Relaxed structures from a DFT study of an O vacancy holding one H in amorphous In-Ga-Zn oxide (In:Ga:Zn = 1:1:2)

They can include metastable forms and reference structures, such as a clean host or a free molecule. Learned potentials proposed many of the starting structures, and made any amorphous part.

A periodic cell (Ga18HIn18O89Zn36, charge +1), relaxed in r2SCAN:
162
Lattice="12.7268 0 0 0 12.7268 0 0 0 12.7268" pbc="T T T"
O 5.338 10.027 0.005
In 4.495 2.403 0.327
O 4.475 0.279 0.514
Zn 10.561 9.763 0.47
Ga 10.594 2.396 0.711
Zn 7.827 0.982 0.841
Ga 2.207 4.984 0.796
O 3.593 6.232 0.763
O 11.169 0.467 0.883
In 5.724 5.83 0.933
O 12.118 8.595 1.021
Zn 0.474 0.301 1.054
O 7.839 4.932 1.117
Ga 9.645 5.48 1.134
Zn 8.031 10.869 1.248
O 1.134 11.295 1.202
O 10.957 4.156 1.349
O 0.627 2.144 1.549
Zn 2.619 7.842 1.602
O 6.389 1.983 1.697
In 5.308 9.582 2.097
O 10.711 10.723 2.228
O 8.612 12.462 2.236
O 3.739 2.314 2.383
O 5.848 7.597 2.375
O 6.148 11.407 2.448
Zn 7.026 3.636 2.503
Ga 10.473 12.62 2.536
In 4.999 0.527 2.59
O 1.837 4.608 2.592
O 9.4 6.529 2.606
O 10.322 1.977 2.675
O 8.156 9.393 2.736
O 3.339 9.729 2.675
Ga 2.161 11.153 2.663
In 12.525 3.752 2.751
O 5.503 4.865 2.868
Zn 7.783 7.509 2.88
Zn 12.664 8.831 2.869
Zn 1.915 1.708 3.034
O 1.602 7.723 3.241
O 2.864 12.715 3.282
Ga 9.823 9.761 3.514
In 3.771 3.867 3.686
O 12.168 5.538 3.852
Ga 10.687 6.648 3.878
O 11.054 8.432 3.918
O 0.92 10.397 3.917
Ga 9.353 2.426 4.128
Zn 1.524 5.975 4.119
In 7.426 11.813 4.14
O 11.562 12.65 4.072
O 7.972 3.645 4.208
In 5.179 6.686 4.275
O 0.672 2.622 4.368
O 5.616 0.512 4.612
O 8.302 0.943 4.672
O 3.499 5.603 4.709
In 2.549 9.125 4.701
O 7.206 6.944 4.811
O 9.169 10.716 4.944
Ga 12.534 11.419 5.046
O 4.505 8.483 5.08
Zn 3.673 0.162 5.191
Zn 12.073 1.478 5.25
O 3.328 2.229 5.345
Zn 8.109 5.227 5.345
O 9.97 5.876 5.371
O 6.572 10.382 5.423
Zn 6.75 1.978 5.452
Zn 7.505 8.749 5.553
O 3.454 11.014 5.612
O 10.411 2.498 5.675
H 5.795 3.324 5.847
Zn 11.911 5.3 5.95
O 1.156 5.203 5.988
O 0.631 0.003 6.069
Ga 4.917 10.039 6.096
O 11.786 10.094 6.069
Zn 9.297 0.83 6.323
In 1.722 3.232 6.334
O 1.593 8.247 6.295
Zn 4.665 2.679 6.886
O 11.696 7.23 7.036
O 8.788 8.585 6.973
Ga 12.708 8.775 6.95
In 9.894 10.4 6.954
Zn 2.096 6.53 7.091
Zn 9.664 6.766 7.079
O 10.418 12.366 7.147
O 7.926 1.928 7.168
O 8.369 5.027 7.343
Zn 9.618 3.465 7.418
O 0.352 2.247 7.59
O 3.937 6.551 7.644
O 11.374 4.627 7.693
Ga 0.703 0.455 7.825
O 5.273 1.101 7.903
O 3.238 3.571 7.86
O 5.141 9.636 7.854
Ga 7.064 1.053 8.53
Ga 4.028 5.06 8.647
Zn 4.979 7.872 8.61
O 0.214 9.518 8.607
Ga 11.814 6.271 8.678
Zn 10.505 0.37 8.841
O 2.245 0.081 8.858
O 5.739 4.362 8.881
Ga 7.334 5.307 8.878
O 1.012 6.542 8.894
O 6.809 7.075 8.865
O 7.433 12.013 8.901
O 10.216 2.347 9
O 9.967 6.968 9.139
In 8.406 8.4 9.093
Zn 5.979 10.758 9.086
O 9.803 10.062 9.206
In 12.054 3.285 9.283
O 12.428 12.59 9.319
In 4.131 0.527 9.486
In 1.609 8.456 9.734
Zn 11.532 9.613 10.015
O 7.199 1.919 10.141
O 3.673 8.284 10.143
O 11.749 5.226 10.247
O 7.128 9.599 10.249
Ga 1.29 12.127 10.308
Zn 5.839 3.231 10.427
O 1.065 3.393 10.375
O 8.27 4.694 10.412
O 3.315 5.34 10.363
O 9.692 0.148 10.588
Zn 9.068 2.108 10.627
Zn 2.936 3.438 10.645
Zn 1.064 5.433 10.629
O 4.775 11.578 10.552
Zn 9.893 5.718 10.716
In 8.465 11.216 10.714
O 4.262 2.078 10.818
O 1.889 10.495 10.79
O 12.659 8.258 11.038
Zn 4.025 6.847 11.487
Zn 3.716 9.784 11.481
In 11.508 0.143 11.551
O 11.618 10.749 11.719
O 0.926 0.48 11.766
O 11.516 2.326 11.753
Zn 6.865 8.766 11.983
Zn 7.696 3.974 12.149
O 5.911 7.138 12.081
Zn 0.762 2.549 12.171
O 5.708 3.986 12.319
Ga 5.513 11.864 12.269
O 7.311 12.196 12.358
O 0.866 5.745 12.549
O 10.195 6.481 12.453
Zn 12.091 6.984 12.495
In 0.71 9.759 12.502
O 8.708 9.791 12.476
O 8.868 2.388 12.627
O 2.635 3.4 12.662
O 2.536 8.741 12.7

A periodic cell (Ga18HIn18O89Zn36, charge +1), relaxed in HSE06:
162
Lattice="12.7268 0 0 0 12.7268 0 0 0 12.7268" pbc="T T T"
O 5.343 10.03 0.009
In 4.492 2.408 0.322
O 4.493 0.295 0.508
Zn 10.579 9.784 0.462
Ga 10.581 2.381 0.745
Zn 7.822 0.972 0.849
Ga 2.214 4.979 0.785
O 3.591 6.229 0.754
O 11.17 0.447 0.903
In 5.716 5.828 0.931
O 12.137 8.617 1.017
Zn 0.467 0.305 1.052
O 7.845 4.938 1.113
Ga 9.653 5.467 1.146
Zn 8.037 10.857 1.234
O 1.146 11.305 1.21
O 10.946 4.131 1.405
O 0.626 2.148 1.564
Zn 2.628 7.84 1.598
O 6.391 1.982 1.703
In 5.297 9.594 2.093
O 10.697 10.719 2.232
O 8.597 12.435 2.246
O 3.754 2.333 2.378
O 5.826 7.614 2.373
O 6.128 11.41 2.446
Zn 7.034 3.644 2.497
Ga 10.454 12.609 2.545
In 5.005 0.541 2.578
O 1.849 4.616 2.583
O 9.4 6.524 2.604
O 10.265 1.933 2.672
In 12.558 3.778 2.748
O 8.155 9.377 2.702
O 3.346 9.745 2.69
Ga 2.166 11.161 2.67
O 5.514 4.878 2.852
Zn 7.772 7.5 2.868
Zn 12.668 8.833 2.872
Zn 1.931 1.733 3.038
O 1.611 7.737 3.24
O 2.87 0 3.271
Ga 9.811 9.742 3.495
In 3.804 3.877 3.68
O 12.173 5.549 3.849
Ga 10.685 6.645 3.872
O 11.049 8.426 3.899
O 0.924 10.411 3.923
Ga 9.33 2.397 4.136
Zn 1.548 5.985 4.112
In 7.408 11.8 4.127
O 11.53 12.628 4.091
O 7.972 3.632 4.211
In 5.185 6.715 4.272
O 0.661 2.637 4.365
O 5.605 0.512 4.595
O 8.289 0.907 4.68
O 3.529 5.607 4.683
In 2.542 9.135 4.702
O 7.204 6.962 4.799
O 9.115 10.62 4.954
O 4.475 8.473 5.099
Ga 12.53 11.417 5.055
Zn 3.685 0.146 5.165
Zn 12.07 1.474 5.227
O 3.325 2.261 5.321
Zn 8.109 5.233 5.336
O 9.97 5.885 5.365
O 6.533 10.38 5.383
Zn 6.747 1.955 5.459
Zn 7.555 8.797 5.525
O 3.442 11.007 5.62
O 10.395 2.47 5.671
H 5.794 3.317 5.845
Zn 11.928 5.328 5.941
O 1.175 5.214 5.979
O 0.612 0.005 6.074
Ga 4.903 10.028 6.096
O 11.788 10.091 6.077
Zn 9.284 0.82 6.33
In 1.735 3.252 6.314
O 1.585 8.254 6.284
Zn 4.652 2.672 6.895
O 11.698 7.234 7.037
O 8.787 8.582 6.989
Ga 12.712 8.775 6.957
In 9.901 10.373 6.958
Zn 2.096 6.548 7.098
Zn 9.662 6.758 7.082
O 7.919 1.915 7.177
O 10.363 12.332 7.166
O 8.366 5.027 7.346
Zn 9.613 3.459 7.418
O 0.394 2.261 7.577
O 11.379 4.632 7.671
O 3.933 6.551 7.659
Ga 0.73 0.47 7.821
O 3.233 3.586 7.848
O 5.269 1.104 7.931
O 5.147 9.644 7.851
Ga 7.061 1.058 8.548
Ga 4.031 5.058 8.646
Zn 4.982 7.878 8.598
O 0.222 9.507 8.612
Ga 11.813 6.273 8.671
Zn 10.53 0.363 8.844
O 2.252 0.092 8.874
O 5.741 4.375 8.89
Ga 7.338 5.313 8.884
O 1.003 6.556 8.901
O 6.819 7.079 8.88
O 7.42 12.024 8.931
O 10.248 2.344 8.998
O 9.974 6.97 9.141
In 8.414 8.396 9.094
Zn 5.981 10.756 9.097
In 12.075 3.297 9.226
O 9.803 10.047 9.21
O 12.442 12.601 9.295
In 4.13 0.525 9.503
In 1.603 8.457 9.748
Zn 11.541 9.622 10.019
O 7.221 1.944 10.139
O 3.656 8.282 10.149
O 11.749 5.209 10.218
O 7.143 9.594 10.244
Ga 1.272 12.13 10.304
Zn 5.838 3.23 10.424
O 1.044 3.38 10.374
O 8.269 4.709 10.42
O 3.312 5.325 10.357
O 9.706 0.133 10.59
Zn 9.093 2.096 10.636
Zn 2.917 3.431 10.647
Zn 1.045 5.421 10.628
O 4.774 11.586 10.56
Zn 9.905 5.716 10.717
In 8.468 11.213 10.71
O 4.259 2.082 10.813
O 1.881 10.506 10.787
O 12.672 8.271 11.05
Zn 4.037 6.829 11.469
Zn 3.705 9.787 11.48
In 11.496 0.149 11.575
O 11.644 10.766 11.715
O 0.902 0.476 11.76
O 11.497 2.312 11.799
Zn 6.846 8.767 11.968
O 5.909 7.129 12.091
Zn 0.738 2.547 12.172
Zn 7.698 3.97 12.153
O 5.707 3.978 12.329
Ga 5.519 11.864 12.272
O 7.311 12.19 12.354
O 10.226 6.444 12.465
Zn 12.107 7.001 12.509
In 0.721 9.78 12.506
O 8.732 9.809 12.454
O 8.867 2.381 12.638
O 0.867 5.735 12.551
O 2.633 3.393 12.662
O 2.534 8.775 12.719

A periodic cell (Ga18In18O90Zn36), relaxed in r2SCAN:
162
Lattice="12.7268 0 0 0 12.7268 0 0 0 12.7268" pbc="T T T"
O 5.299 10.06 0.017
In 4.502 2.456 0.42
O 4.463 0.318 0.548
Zn 10.554 9.732 0.497
Ga 10.591 2.397 0.71
Ga 2.145 4.974 0.833
O 3.555 6.21 0.822
O 11.166 0.45 0.899
Zn 7.813 0.975 0.858
In 5.7 5.838 0.938
O 7.85 4.986 1.041
O 12.126 8.574 1.046
Zn 0.499 0.293 1.093
Ga 9.64 5.531 1.106
O 1.138 11.279 1.227
O 10.92 4.181 1.288
Zn 8.024 10.867 1.283
O 0.635 2.123 1.554
Zn 2.594 7.82 1.643
O 6.4 1.995 1.723
In 5.27 9.603 2.106
O 8.639 12.478 2.241
O 10.704 10.692 2.251
Zn 7.131 3.67 2.446
O 5.813 7.632 2.382
O 6.162 11.413 2.437
O 3.827 2.416 2.528
O 1.562 4.619 2.516
Ga 10.5 12.586 2.547
In 4.983 0.523 2.623
O 9.385 6.606 2.557
O 10.484 2.024 2.709
O 3.309 9.741 2.704
Ga 2.143 11.184 2.716
In 12.396 3.7 2.779
O 5.63 4.902 2.849
O 8.142 9.4 2.777
Zn 7.738 7.507 2.912
Zn 12.643 8.752 2.912
Zn 1.989 1.911 3.037
O 2.852 0.04 3.283
O 1.589 7.676 3.289
Ga 9.812 9.742 3.55
O 12.033 5.471 3.925
Ga 10.581 6.612 3.923
O 0.903 10.383 3.943
O 8.215 3.772 4.017
O 11.023 8.398 3.957
Ga 9.428 2.447 4.125
In 4.348 3.655 4.114
Zn 1.581 5.828 4.066
O 11.555 12.628 4.097
In 7.43 11.804 4.151
In 5.129 6.666 4.251
O 0.681 2.629 4.405
O 5.631 0.449 4.629
O 8.337 0.968 4.636
O 3.505 5.487 4.609
In 2.519 9.099 4.72
O 7.144 6.918 4.825
O 9.184 10.764 4.952
O 4.469 8.454 5.112
Ga 12.512 11.392 5.074
Zn 3.635 0.159 5.24
Zn 12.112 1.458 5.261
Zn 6.782 1.914 5.449
Zn 7.934 5.116 5.4
O 9.822 5.88 5.401
O 6.561 10.347 5.413
O 3.338 2.117 5.519
O 5.811 3.554 5.624
Zn 7.428 8.68 5.592
O 3.441 11.003 5.611
O 10.442 2.465 5.705
Zn 11.882 5.271 5.929
O 1.156 5.199 5.982
Ga 4.901 10.027 6.094
O 11.747 10.072 6.085
O 0.615 12.692 6.1
Zn 9.326 0.807 6.291
In 1.732 3.233 6.346
O 1.591 8.282 6.36
O 11.667 7.213 7.021
O 8.738 8.591 6.997
Ga 12.673 8.758 6.966
In 9.854 10.386 6.971
Zn 4.711 2.798 7.052
Zn 2.074 6.523 7.074
Zn 9.608 6.746 7.085
O 7.95 1.883 7.177
O 10.393 12.341 7.184
Zn 9.605 3.442 7.428
O 8.329 4.976 7.38
O 0.362 2.233 7.611
O 11.37 4.604 7.676
O 3.904 6.567 7.672
Ga 0.708 0.444 7.846
O 3.172 3.615 7.942
O 5.143 9.643 7.86
O 5.3 1.15 7.961
Ga 7.088 1.052 8.563
Zn 4.957 7.882 8.629
O 0.174 9.516 8.62
Ga 3.978 5.099 8.709
Ga 11.793 6.247 8.652
O 2.249 0.061 8.875
Zn 10.505 0.364 8.863
O 5.686 4.351 8.908
Ga 7.293 5.287 8.889
O 0.985 6.541 8.883
O 6.78 7.063 8.877
O 7.423 12.007 8.938
O 10.222 2.337 9.019
O 9.945 6.957 9.123
In 8.379 8.386 9.117
Zn 5.96 10.764 9.11
O 9.778 10.042 9.241
In 12.066 3.271 9.282
O 12.429 12.578 9.338
In 4.122 0.559 9.508
In 1.587 8.455 9.72
Zn 11.512 9.602 10.043
O 3.644 8.302 10.148
O 7.224 1.941 10.162
O 11.731 5.209 10.227
O 7.103 9.592 10.272
Ga 1.29 12.121 10.329
O 1.056 3.377 10.416
O 8.255 4.71 10.415
O 3.277 5.368 10.422
Zn 5.823 3.213 10.455
O 9.694 0.129 10.612
Zn 1.059 5.431 10.607
O 4.76 11.604 10.568
Zn 9.095 2.095 10.658
Zn 2.931 3.453 10.706
Zn 9.885 5.72 10.708
In 8.453 11.204 10.743
O 1.879 10.487 10.816
O 4.251 2.083 10.864
O 12.662 8.266 11.051
Zn 3.702 9.797 11.488
In 11.511 0.116 11.58
Zn 3.905 6.909 11.582
O 0.925 0.463 11.787
O 11.501 2.299 11.757
O 11.611 10.726 11.752
Zn 6.822 8.776 12.009
Zn 7.695 3.971 12.132
O 5.832 7.176 12.107
Zn 0.755 2.532 12.208
O 5.706 3.993 12.331
Ga 5.49 11.897 12.291
O 10.198 6.531 12.421
O 7.292 12.201 12.371
O 0.891 5.785 12.497
Zn 12.099 6.973 12.495
In 0.717 9.738 12.533
O 8.691 9.793 12.506
O 8.858 2.377 12.652
O 2.637 3.393 12.713
O 2.553 8.7 12.716

A periodic cell (Ga18HIn18O89Zn36, net moment 1 μB), relaxed in r2SCAN:
162
Lattice="12.7268 0 0 0 12.7268 0 0 0 12.7268" pbc="T T T"
O 5.354 9.985 0.101
In 4.472 2.406 0.358
Zn 10.528 9.716 0.515
O 4.47 0.273 0.559
Ga 2.165 5.023 0.728
O 3.583 6.243 0.748
Ga 10.583 2.382 0.751
O 11.163 0.466 0.936
Zn 7.82 0.984 0.888
In 5.732 5.833 0.908
Zn 0.482 0.318 1.025
O 12.101 8.576 1.024
O 7.842 4.92 1.123
Ga 9.65 5.466 1.109
O 1.121 11.307 1.219
Zn 8.032 10.872 1.289
O 10.957 4.151 1.359
O 0.624 2.151 1.558
Zn 2.608 7.858 1.586
O 6.377 1.982 1.744
In 5.315 9.585 2.196
O 5.884 7.599 2.341
O 10.701 10.709 2.276
O 8.598 12.456 2.299
O 3.719 2.346 2.418
Zn 7.005 3.646 2.533
O 1.755 4.699 2.518
O 6.12 11.434 2.506
In 4.973 0.557 2.644
O 9.415 6.547 2.56
Ga 10.461 12.62 2.575
O 10.273 1.993 2.713
O 3.324 9.754 2.681
Ga 2.133 11.167 2.686
In 12.512 3.737 2.761
O 5.495 4.9 2.843
Zn 7.803 7.507 2.848
O 8.12 9.406 2.773
Zn 12.618 8.897 2.858
Zn 1.911 1.703 3.019
O 1.542 7.786 3.186
O 2.86 12.714 3.336
Ga 9.799 9.756 3.549
In 3.655 4.073 3.568
O 12.137 5.529 3.85
Ga 10.666 6.649 3.863
O 11.031 8.426 3.923
O 0.886 10.41 3.923
Zn 1.44 6.073 4.08
O 11.472 12.659 4.137
Ga 9.302 2.417 4.173
In 7.393 11.823 4.191
O 7.921 3.649 4.257
In 5.248 6.727 4.256
O 0.691 2.597 4.372
O 3.437 5.87 4.558
O 5.538 0.483 4.675
O 8.222 0.959 4.735
In 2.551 9.086 4.671
O 7.258 6.995 4.806
O 4.566 8.532 4.995
O 9.084 10.618 5.003
Ga 12.468 11.399 5.047
Zn 3.679 12.677 5.254
Zn 12.072 1.48 5.385
Zn 8.098 5.244 5.36
O 9.95 5.893 5.363
Zn 7.581 8.848 5.524
O 6.542 10.441 5.521
Zn 6.661 1.95 5.554
O 10.37 2.489 5.713
O 3.374 10.859 5.701
H 5.512 3.122 5.903
O 1.157 5.306 5.946
Zn 11.912 5.346 5.931
O 11.726 10.063 6.059
O 0.516 12.676 6.08
In 1.839 3.363 6.163
Ga 4.905 9.974 6.154
O 2.944 1.399 6.325
O 1.571 8.239 6.255
Zn 9.228 0.849 6.393
Ga 12.704 8.784 6.935
O 11.68 7.244 7.029
O 8.763 8.582 7.03
In 9.878 10.388 7.025
Zn 4.542 2.447 7.082
Zn 2.129 6.57 7.092
Zn 9.646 6.782 7.074
O 7.858 1.932 7.241
O 10.32 12.355 7.177
Ga 1.503 0.734 7.361
O 0.469 2.29 7.444
Zn 9.625 3.474 7.429
O 8.361 5.015 7.352
O 11.382 4.636 7.641
O 3.975 6.591 7.639
O 3.225 3.674 7.809
O 5.114 9.621 7.919
O 5.298 1.018 8.133
Ga 4.065 5.09 8.633
O 0.249 9.526 8.576
Ga 7.1 1.037 8.657
Ga 11.813 6.285 8.661
Zn 5.014 7.86 8.687
Zn 10.667 0.367 8.844
O 2.249 0.122 8.925
O 5.75 4.356 8.915
Ga 7.353 5.29 8.907
O 1.018 6.564 8.871
O 6.829 7.057 8.915
O 10.298 2.339 8.975
O 7.431 11.989 8.984
In 12.163 3.27 9.11
O 9.961 6.912 9.129
Zn 6.008 10.724 9.12
In 8.439 8.375 9.159
O 9.805 10.052 9.248
O 12.228 12.253 9.611
In 4.128 0.429 9.678
In 1.605 8.477 9.749
Zn 11.621 9.872 9.991
O 7.263 1.949 10.235
O 11.779 5.18 10.184
O 3.668 8.288 10.169
O 1.085 3.366 10.333
O 3.327 5.342 10.348
O 7.147 9.577 10.293
Ga 1.192 12.137 10.267
Zn 5.848 3.213 10.447
O 8.29 4.663 10.431
O 9.659 0.167 10.591
Zn 1.072 5.422 10.565
Zn 9.172 2.121 10.651
Zn 2.949 3.45 10.657
Zn 9.939 5.641 10.697
O 4.793 11.481 10.667
O 1.878 10.532 10.791
In 8.487 11.21 10.757
O 4.266 2.079 10.872
O 12.654 8.318 11.021
Zn 4.019 6.85 11.489
Zn 3.702 9.807 11.501
In 11.472 0.11 11.588
O 0.949 0.509 11.773
O 11.478 2.308 11.795
O 11.549 10.722 11.851
O 5.918 7.118 12.048
Zn 6.863 8.759 12.037
Zn 0.727 2.534 12.125
Zn 7.696 3.929 12.165
O 5.704 3.974 12.344
O 10.205 6.45 12.419
Zn 12.081 7.024 12.442
Ga 5.528 11.812 12.389
O 7.317 12.179 12.429
O 0.863 5.794 12.46
In 0.688 9.779 12.508
O 8.678 9.763 12.533
O 8.861 2.375 12.675
O 2.61 3.414 12.659
O 2.521 8.774 12.701

A periodic cell (Ga18HIn18O89Zn36, net moment 1 μB), relaxed in HSE06:
162
Lattice="12.7268 0 0 0 12.7268 0 0 0 12.7268" pbc="T T T"
O 2.525 8.814 0.004
O 5.36 9.996 0.087
In 4.475 2.409 0.354
Zn 10.547 9.737 0.511
O 4.487 0.288 0.553
Ga 2.179 5.02 0.718
O 3.584 6.245 0.735
Ga 10.576 2.365 0.774
O 11.165 0.449 0.942
Zn 7.818 0.976 0.894
In 5.728 5.832 0.905
Zn 0.472 0.315 1.024
O 12.121 8.594 1.026
O 7.846 4.928 1.119
Ga 9.657 5.452 1.126
O 1.132 11.312 1.232
Zn 8.033 10.861 1.276
O 10.947 4.125 1.409
O 0.62 2.153 1.569
Zn 2.613 7.852 1.586
O 6.379 1.98 1.749
In 5.3 9.599 2.166
O 5.865 7.623 2.341
O 10.694 10.708 2.278
O 8.589 12.43 2.302
O 3.736 2.358 2.406
Zn 7.005 3.654 2.525
O 1.774 4.706 2.509
O 6.109 11.431 2.495
In 4.978 0.565 2.634
O 9.414 6.538 2.566
Ga 10.449 12.612 2.577
O 10.221 1.947 2.705
O 8.131 9.393 2.75
O 3.339 9.769 2.71
Ga 2.141 11.171 2.696
In 12.549 3.765 2.751
O 5.497 4.915 2.825
Zn 7.795 7.505 2.847
Zn 12.626 8.897 2.867
Zn 1.927 1.726 3.014
O 1.556 7.799 3.195
O 2.865 0 3.323
Ga 9.795 9.748 3.537
In 3.679 4.072 3.567
O 12.145 5.54 3.846
Ga 10.668 6.647 3.861
O 11.028 8.423 3.91
O 0.896 10.423 3.935
Zn 1.464 6.076 4.079
O 11.467 12.642 4.137
Ga 9.281 2.391 4.172
O 7.925 3.641 4.25
In 5.24 6.754 4.244
In 7.383 11.806 4.172
O 0.686 2.615 4.366
O 3.461 5.862 4.541
O 5.532 0.471 4.654
O 8.212 0.928 4.733
In 2.547 9.097 4.684
O 7.242 6.992 4.794
O 9.065 10.578 5.001
O 4.527 8.503 5.051
Ga 12.472 11.402 5.057
Zn 3.678 12.676 5.239
Zn 12.069 1.48 5.345
Zn 8.103 5.242 5.351
O 9.953 5.9 5.359
Zn 7.594 8.853 5.519
O 6.517 10.419 5.47
Zn 6.658 1.917 5.557
O 10.355 2.465 5.702
O 3.375 10.86 5.705
H 5.503 3.102 5.886
O 1.172 5.304 5.943
Zn 11.928 5.364 5.929
O 11.731 10.065 6.068
O 0.483 12.686 6.105
In 1.848 3.366 6.152
Ga 4.899 9.97 6.153
O 2.934 1.39 6.322
O 1.561 8.246 6.253
Zn 9.222 0.84 6.388
Ga 12.705 8.785 6.945
O 11.682 7.247 7.034
O 8.764 8.579 7.033
In 9.883 10.368 7.017
Zn 4.528 2.432 7.083
Zn 2.123 6.581 7.098
Zn 9.648 6.771 7.079
O 7.851 1.913 7.243
O 10.263 12.326 7.202
Ga 1.498 0.745 7.362
O 0.496 2.314 7.447
Zn 9.626 3.467 7.43
O 8.361 5.014 7.354
O 11.383 4.641 7.629
O 3.964 6.589 7.657
O 3.229 3.683 7.789
O 5.133 9.634 7.914
O 5.293 1.022 8.156
Ga 4.068 5.083 8.629
O 0.251 9.517 8.585
Ga 7.096 1.041 8.669
Ga 11.811 6.284 8.658
Zn 5.01 7.87 8.666
Zn 10.665 0.356 8.845
O 2.241 0.137 8.932
O 5.754 4.369 8.92
Ga 7.355 5.299 8.909
O 1.007 6.576 8.882
O 6.837 7.064 8.916
O 10.321 2.335 8.976
O 7.419 12.001 9.012
In 12.172 3.279 9.082
O 9.966 6.922 9.132
In 8.442 8.377 9.148
Zn 6.003 10.73 9.139
O 9.804 10.039 9.245
O 12.229 12.274 9.62
In 4.113 0.44 9.682
In 1.596 8.48 9.76
Zn 11.62 9.867 10
O 7.281 1.974 10.227
O 11.774 5.169 10.163
O 3.65 8.289 10.172
O 1.067 3.362 10.334
O 3.331 5.33 10.34
O 7.162 9.574 10.285
Ga 1.186 12.142 10.269
Zn 5.846 3.215 10.444
O 8.284 4.689 10.438
O 9.666 0.152 10.601
Zn 1.051 5.414 10.567
Zn 9.188 2.104 10.663
Zn 2.933 3.449 10.664
Zn 9.944 5.653 10.701
O 4.782 11.503 10.668
O 1.87 10.54 10.79
In 8.487 11.206 10.751
O 4.262 2.084 10.867
O 12.67 8.327 11.038
Zn 4.035 6.837 11.469
Zn 3.689 9.814 11.496
In 11.471 0.113 11.592
O 0.94 0.506 11.776
O 11.464 2.295 11.823
O 11.575 10.733 11.85
Zn 6.861 8.764 12.023
Zn 0.712 2.527 12.123
O 5.92 7.116 12.063
Zn 7.7 3.93 12.166
O 5.705 3.968 12.352
O 10.234 6.417 12.439
Ga 5.532 11.822 12.382
O 7.317 12.176 12.42
O 0.868 5.785 12.465
Zn 12.097 7.037 12.462
In 0.699 9.796 12.516
O 8.695 9.775 12.514
O 8.862 2.373 12.684
O 2.615 3.409 12.661

A periodic cell (Ga18HIn18O89Zn36, charge -1), relaxed in r2SCAN:
162
Lattice="12.7268 0 0 0 12.7268 0 0 0 12.7268" pbc="T T T"
O 5.338 9.949 0.185
In 4.437 2.41 0.364
Zn 10.496 9.701 0.524
O 4.466 0.266 0.57
Ga 2.161 5.005 0.736
O 3.57 6.241 0.729
Ga 10.557 2.365 0.776
Zn 7.806 0.969 0.904
In 5.709 5.81 0.91
Zn 0.478 0.327 1.026
O 11.151 0.451 0.954
O 12.068 8.576 1.011
O 7.829 4.929 1.125
Ga 9.639 5.46 1.097
O 1.09 11.308 1.224
Zn 7.983 10.855 1.322
O 10.932 4.14 1.362
O 0.61 2.168 1.499
Zn 2.571 7.842 1.555
O 6.391 1.973 1.773
O 5.954 7.581 2.263
O 10.712 10.698 2.291
O 8.597 12.434 2.322
O 3.734 2.39 2.393
In 5.298 9.562 2.355
O 1.728 4.691 2.51
O 9.447 6.573 2.531
O 6.101 11.434 2.541
Zn 6.975 3.647 2.554
O 3.262 9.746 2.602
Ga 10.461 12.612 2.599
In 4.956 0.592 2.658
O 10.261 1.977 2.724
In 12.501 3.737 2.742
Ga 2.107 11.184 2.697
Zn 7.836 7.512 2.816
Zn 12.575 8.962 2.846
O 8.099 9.423 2.848
O 5.466 4.891 2.88
Zn 1.938 1.778 2.969
O 1.456 7.819 3.127
O 2.845 0.009 3.325
Ga 9.799 9.775 3.578
In 3.637 4.085 3.771
O 12.12 5.528 3.843
Ga 10.669 6.662 3.863
O 11.021 8.44 3.943
O 0.887 10.423 3.94
Zn 1.41 6.088 4.018
Ga 9.299 2.447 4.179
O 7.973 3.718 4.221
In 5.296 6.743 4.185
In 7.397 11.846 4.202
O 11.458 12.656 4.167
O 0.642 2.568 4.308
O 3.391 6.18 4.372
In 2.599 9.003 4.593
O 5.53 0.465 4.691
O 8.205 0.997 4.741
O 4.761 8.724 4.695
O 7.279 7.021 4.802
O 9.114 10.663 5.022
Ga 12.485 11.415 5.07
Zn 3.656 12.649 5.237
Zn 12.096 1.509 5.396
Zn 8.106 5.269 5.372
O 9.957 5.918 5.369
Zn 7.589 8.878 5.517
Zn 6.641 1.882 5.635
O 6.621 10.528 5.645
O 3.375 10.813 5.645
O 10.364 2.488 5.724
O 1.175 5.329 5.913
Zn 11.945 5.343 5.916
H 5.604 3.099 6.045
In 1.997 3.383 6.007
Ga 4.942 10.015 6.103
O 11.746 10.07 6.075
O 0.511 12.688 6.12
O 1.642 8.275 6.253
Zn 9.258 0.826 6.364
O 3.01 1.329 6.371
Ga 0.034 8.804 6.926
O 11.716 7.275 7.026
O 8.768 8.584 7.03
In 9.894 10.378 7.037
Zn 4.55 2.405 7.145
Zn 2.135 6.566 7.067
Zn 9.677 6.795 7.073
O 10.315 12.343 7.207
O 7.894 1.866 7.287
O 0.531 2.363 7.339
Ga 1.528 0.784 7.359
Zn 9.61 3.454 7.434
O 8.355 4.994 7.356
O 11.363 4.67 7.614
O 3.992 6.558 7.608
O 3.228 3.627 7.865
O 5.101 9.59 7.869
O 5.322 0.981 8.197
Ga 4.066 5.067 8.63
O 0.284 9.534 8.576
Ga 7.126 1 8.712
Ga 11.836 6.31 8.65
Zn 5.01 7.837 8.671
Zn 10.661 0.372 8.862
O 5.756 4.356 8.95
Ga 7.36 5.281 8.915
O 1.04 6.571 8.865
O 6.832 7.048 8.894
O 2.225 0.166 8.954
O 10.348 2.344 8.971
In 12.215 3.296 9.001
O 7.402 11.947 9.042
O 9.969 6.912 9.116
Zn 5.99 10.666 9.119
In 8.437 8.365 9.164
O 9.795 10.041 9.264
O 12.195 12.195 9.625
In 4.121 0.381 9.714
In 1.611 8.476 9.771
Zn 11.63 9.9 9.972
O 11.802 5.181 10.152
O 3.682 8.283 10.16
O 7.309 1.959 10.259
O 1.063 3.34 10.315
O 3.308 5.327 10.335
O 7.133 9.541 10.317
Ga 1.169 12.138 10.267
O 8.304 4.662 10.438
Zn 5.85 3.178 10.456
O 9.636 0.159 10.597
Zn 2.934 3.415 10.614
Zn 1.084 5.411 10.563
Zn 9.231 2.145 10.677
Zn 9.966 5.621 10.677
O 4.786 11.427 10.701
O 1.871 10.544 10.803
In 8.468 11.188 10.789
O 4.263 2.057 10.876
O 12.633 8.322 11.006
Zn 4.016 6.82 11.472
Zn 3.696 9.781 11.534
In 11.444 0.095 11.604
O 0.908 0.51 11.765
O 11.414 2.293 11.801
O 11.512 10.713 11.862
O 5.911 7.066 12.016
Zn 0.679 2.545 12.107
Zn 6.804 8.738 12.069
Zn 7.688 3.921 12.171
O 5.699 3.953 12.35
O 10.209 6.431 12.402
Zn 12.083 7.022 12.436
Ga 5.508 11.766 12.443
O 0.856 5.782 12.456
In 0.658 9.784 12.506
O 7.298 12.155 12.458
O 2.591 3.418 12.619
O 2.467 8.73 12.647
O 8.644 9.743 12.573
O 8.839 2.366 12.703
